Relaxed structures from a DFT study of B on Si's site in SiC (P63mc); 4H polytype, on the hexagonal site of Si

They can include metastable forms, forms that only their symmetry keeps from distorting, and reference structures, such as a clean host or a free molecule. Many lattices were held, and may come from another functional. Learned potentials proposed many of the starting structures, and made any amorphous part.

A supercell with the defect (1 B, 80 C and 79 Si atoms, net moment 1 μB), relaxed in HSE06:
160
Lattice="-6.1558 10.6622 0 7.6948 -2.6655 -10.0772 -12.3116 -5.3311 0" pbc="T T T"
Si -1.528 -2.671 -10.072
Si 7.682 -2.669 -10.074
Si 1.573 -2.675 -10.042
Si 4.583 -2.674 -10.041
C -6.166 -5.34 -8.19
C -3.082 -5.334 -8.187
C -7.692 -2.663 -8.191
C -4.61 -2.671 -8.189
C -1.508 -2.672 -8.182
C -9.235 0.001 -8.19
C -6.156 -0.003 -8.191
C -3.074 -0.006 -8.188
C 0.011 -0.015 -8.187
C 3.079 0.011 -8.191
C -1.533 2.649 -8.191
C -10.806 2.661 -8.183
C -7.706 2.665 -8.188
C -4.623 2.652 -8.191
C 1.541 2.67 -8.189
C -3.079 5.174 -8.243
C -6.157 5.332 -8.188
C 0 5.334 -8.189
C 1.662 -2.715 -8.131
C 4.493 -2.712 -8.13
Si -4.626 -6.223 -7.559
Si -6.157 -3.558 -7.559
Si -3.065 -3.557 -7.558
Si -7.696 -0.887 -7.559
Si -4.617 -0.892 -7.559
Si -1.533 -0.896 -7.556
Si 4.6 -0.892 -7.552
Si -9.252 1.777 -7.558
Si -6.167 1.771 -7.559
Si -3.079 1.772 -7.558
Si 0.011 1.769 -7.555
Si 3.08 1.784 -7.559
Si -7.699 4.443 -7.557
Si -4.637 4.435 -7.554
Si -1.518 4.437 -7.552
Si 1.538 4.448 -7.558
Si 0.051 -3.557 -7.543
Si 1.559 -0.892 -7.55
Si -0.054 7.107 -7.544
B -3.076 7.445 -7.441
C -3.079 7.155 -5.802
C -7.696 -6.208 -5.661
C -6.156 -3.551 -5.663
C -3.077 -3.554 -5.662
C -9.234 -3.549 -5.663
C -10.773 -0.886 -5.661
C -7.695 -0.886 -5.663
C -4.617 -0.887 -5.664
C -1.539 -0.887 -5.661
C 1.535 -0.876 -5.659
C -12.315 1.777 -5.655
C -9.237 1.778 -5.662
C -6.158 1.779 -5.663
C -3.079 1.779 -5.663
C -0.002 1.782 -5.662
C -10.776 4.443 -5.663
C -7.697 4.442 -5.662
C -4.622 4.448 -5.669
C -1.536 4.448 -5.667
C -6.157 7.108 -5.655
Si -3.079 5.37 -5.104
Si -4.611 8 -5.063
Si -1.547 8 -5.063
Si -9.235 -5.324 -5.036
Si -6.157 -5.326 -5.041
Si -10.772 -2.662 -5.038
Si -7.694 -2.662 -5.039
Si -4.615 -2.663 -5.04
Si -1.538 -2.664 -5.039
Si -12.31 0.004 -5.036
Si -9.232 0.003 -5.036
Si -6.155 0.002 -5.039
Si -3.078 0.002 -5.04
Si -0.003 0.006 -5.036
Si -10.775 2.666 -5.04
Si -7.696 2.665 -5.038
Si -4.617 2.671 -5.042
Si -1.541 2.671 -5.039
Si -9.234 5.331 -5.041
Si -6.158 5.334 -5.038
C -3.081 0 -3.15
C -13.857 2.666 -3.166
C -4.617 2.669 -3.153
C -12.314 5.33 -3.152
C -9.233 5.328 -3.151
C -3.078 5.351 -3.19
C -4.612 7.998 -3.165
C -9.236 -5.328 -3.147
C -10.773 -2.665 -3.147
C -7.694 -2.665 -3.148
C -4.616 -2.666 -3.149
C -12.31 -0.001 -3.148
C -9.229 0 -3.144
C -6.153 0 -3.15
C -0.006 0.003 -3.144
C -10.773 2.663 -3.149
C -7.694 2.661 -3.145
C -1.541 2.665 -3.148
C -6.157 5.331 -3.15
C -7.696 7.997 -3.149
Si -10.776 -4.442 -2.516
Si -7.695 -4.441 -2.519
Si -12.312 -1.777 -2.519
Si -9.233 -1.777 -2.517
Si -6.154 -1.774 -2.518
Si -3.077 -1.774 -2.519
Si -13.852 0.892 -2.532
Si -10.769 0.887 -2.517
Si -7.686 0.884 -2.507
Si -4.615 0.891 -2.519
Si -1.548 0.887 -2.509
Si -15.39 3.555 -2.526
Si -12.314 3.552 -2.528
Si -9.232 3.551 -2.52
Si -6.155 3.555 -2.52
Si -3.078 3.568 -2.539
Si -10.772 6.216 -2.527
Si -7.694 6.22 -2.521
Si -4.614 6.224 -2.533
Si -6.153 8.885 -2.526
C -10.779 -4.445 -0.619
C -12.313 -1.781 -0.622
C -9.232 -1.78 -0.62
C -6.152 -1.776 -0.621
C -13.848 0.888 -0.631
C -10.765 0.883 -0.62
C -7.674 0.876 -0.602
C -4.616 0.895 -0.625
C -1.558 0.88 -0.604
C -12.311 3.549 -0.629
C -9.229 3.547 -0.622
C -15.389 3.554 -0.627
C -6.155 3.556 -0.624
C -3.078 3.562 -0.636
C -13.851 6.218 -0.622
C -10.771 6.206 -0.632
C -7.695 6.22 -0.624
C -4.614 6.221 -0.631
C -9.235 8.887 -0.621
C -6.156 8.884 -0.627
Si -10.775 -2.668 0
Si -7.693 -2.667 0
Si -12.31 -0.003 -0.004
Si -13.852 2.663 -0.006
Si -10.771 2.66 -0.003
Si -7.688 2.658 0
Si -4.615 2.67 -0.007
Si -1.546 2.662 -0.004
Si -15.395 5.329 -0.002
Si -12.314 5.326 -0.005
Si -9.231 5.325 -0.005
Si -6.154 5.332 -0.005
Si -3.077 5.333 -0.007
Si -10.772 7.994 -0.02
Si -7.697 7.997 -0.003
Si -4.618 7.996 -0.006
